Relaxed structures: In0.3125Ga0.6875Sb/In0.25Al0.375Ga0.375As0.1875Sb0.8125 on In0.125Al0.875Sb(001)

Each layer is strained to the substrate's lattice, and an alloy is one quasirandom cell.

Bulk In0.3125Ga0.6875Sb, strained in its (001) plane (11 Ga, 5 In and 16 Sb atoms), relaxed in r2SCAN+rVV10:
32
Lattice="8.7823 0 0 0 8.7823 0 0 0 12.5455" pbc="T T T"
In 0.009 4.428 0.783
Ga 4.387 4.436 0.783
In 0.011 8.741 0.783
In 4.384 8.753 0.784
Sb 2.283 4.393 2.434
Sb 6.5 4.497 2.37
Sb 2.198 0.005 2.524
Sb 6.589 8.678 2.46
Ga 2.216 2.218 4.005
In 6.575 2.219 3.99
Ga 2.212 6.569 3.996
Ga 6.571 6.564 3.997
Sb 4.405 6.584 5.516
Sb 8.769 6.567 5.492
Sb 0.086 2.206 5.592
Sb 4.311 2.196 5.615
Ga 4.393 4.422 7.056
Ga 8.779 4.419 7.055
Ga 4.392 8.749 7.058
Ga 8.779 8.746 7.056
Sb 2.196 4.484 8.522
Sb 2.208 8.684 8.546
Sb 6.569 0 8.598
Sb 6.584 4.391 8.575
In 2.215 2.208 10.128
Ga 6.561 2.213 10.12
Ga 2.215 6.568 10.11
Ga 6.566 6.57 10.111
Sb 0.013 6.584 11.565
Sb 8.686 2.193 11.678
Sb 4.376 6.507 11.655
Sb 4.479 2.29 11.769

Bulk In0.25Al0.375Ga0.375As0.1875Sb0.8125, strained in its (001) plane (6 Al, 3 As, 6 Ga, 4 In and 13 Sb atoms), relaxed in r2SCAN+rVV10:
32
Lattice="8.7823 0 0 0 8.7823 0 0 0 12.1598" pbc="T T T"
Ga 0.039 0.011 0.757
Ga 4.348 0.026 0.78
In 0.103 4.37 0.867
In 4.276 4.355 0.9
Sb 2.164 0.021 2.312
Sb 6.618 0.013 2.275
As 2.17 4.365 2.494
Sb 6.602 4.38 2.456
Ga 2.1 2.248 3.825
Ga 2.171 6.528 3.759
Ga 6.617 6.616 3.834
Al 6.73 2.175 3.927
Sb 4.361 2.137 5.23
As 0.067 2.226 5.324
Sb 0.033 6.573 5.343
Sb 4.367 6.641 5.251
Al 0.046 0.124 6.699
Al 4.351 0.013 6.784
Al 0.122 4.283 6.821
In 4.282 4.376 6.896
Sb 6.606 0.1 8.202
Sb 2.175 0.01 8.301
Sb 6.692 4.291 8.326
As 2.083 4.38 8.404
Al 2.174 2.268 9.777
Ga 2.151 6.532 9.766
Al 6.591 2.164 9.883
In 6.598 6.617 9.856
Sb 4.35 2.144 11.335
Sb 0.029 2.128 11.351
Sb 0.11 6.643 11.419
Sb 4.259 6.631 11.402

A superlattice of the two layers (7 Al, 5 As, 26 Ga, 15 In and 43 Sb atoms), relaxed in r2SCAN:
96
Lattice="8.7823 0 0 0 8.7823 0 0 0 37.0598" pbc="T T T"
In 0.016 4.316 0.745
In 0.061 0.081 0.752
Ga 4.36 4.406 0.847
In 4.325 8.772 0.862
Sb 6.517 4.457 2.363
Sb 6.614 8.711 2.421
Sb 2.25 4.376 2.467
Sb 2.162 0.024 2.593
Ga 6.598 6.571 3.946
In 6.576 2.208 4.014
Ga 2.181 6.562 4.01
Ga 2.211 2.228 4.06
Sb 4.416 6.585 5.48
Sb 8.753 6.569 5.508
Sb 0.076 2.207 5.624
Sb 4.318 2.195 5.642
Ga 4.4 4.435 7.053
Ga 8.771 4.424 7.069
Ga 4.396 8.735 7.06
Ga 8.775 8.745 7.074
Sb 2.199 4.489 8.52
Sb 6.582 4.397 8.581
Sb 2.21 8.679 8.553
Sb 6.568 8.78 8.612
In 2.216 2.211 10.133
Ga 6.564 2.221 10.123
Ga 2.215 6.565 10.117
Ga 6.571 6.567 10.117
Sb 4.383 6.501 11.648
Sb 0.012 6.573 11.57
Sb 8.684 2.205 11.689
Sb 4.487 2.301 11.765
Ga 4.394 4.443 13.331
In 8.777 8.736 13.319
In 4.41 8.753 13.298
In 0.011 4.435 13.358
Sb 6.491 4.518 14.94
Sb 2.214 0.001 15
Sb 2.303 4.396 14.989
Sb 6.583 8.671 15.013
Ga 2.233 2.18 16.503
In 6.569 2.222 16.529
Ga 2.241 6.607 16.508
Ga 6.551 6.576 16.59
Sb 0.031 6.625 17.994
Sb 4.296 2.127 18.141
Sb 0.113 2.156 18.069
Sb 4.369 6.653 18.118
Ga 0.021 8.758 19.555
Ga 4.382 0.004 19.696
In 0.121 4.416 19.707
In 4.274 4.384 19.78
Sb 2.145 8.764 21.143
Sb 6.65 0.016 21.15
Sb 6.621 4.378 21.304
As 2.165 4.392 21.358
Ga 2.09 2.238 22.643
Ga 2.164 6.532 22.637
Ga 6.63 6.611 22.693
Al 6.745 2.18 22.782
Sb 4.357 2.133 24.055
Sb 4.374 6.642 24.102
As 0.075 2.226 24.171
Sb 0.031 6.57 24.212
Al 0.048 0.128 25.542
Al 4.352 0.018 25.622
Al 0.124 4.278 25.669
In 4.281 4.367 25.734
Sb 6.608 0.104 27.034
Sb 2.175 0.01 27.135
Sb 6.696 4.286 27.167
As 2.079 4.379 27.244
Al 2.164 2.265 28.605
Ga 2.144 6.535 28.603
Al 6.6 2.158 28.716
In 6.608 6.622 28.688
Sb 4.348 2.144 30.135
Sb 0.029 2.108 30.195
Sb 4.258 6.628 30.216
Sb 0.111 6.658 30.272
Ga 4.336 0.032 31.728
Ga 0.046 0.014 31.805
In 0.096 4.361 31.847
In 4.28 4.347 31.859
Sb 2.215 0.031 33.33
Sb 6.562 0.013 33.254
As 2.178 4.342 33.449
Sb 6.589 4.377 33.428
Ga 2.212 6.493 34.706
Ga 6.555 6.618 34.805
Al 6.676 2.171 34.897
Ga 2.133 2.27 34.85
As 0.021 2.192 36.212
Sb 0.031 6.596 36.186
Sb 4.378 2.279 36.333
Sb 4.344 6.509 36.291
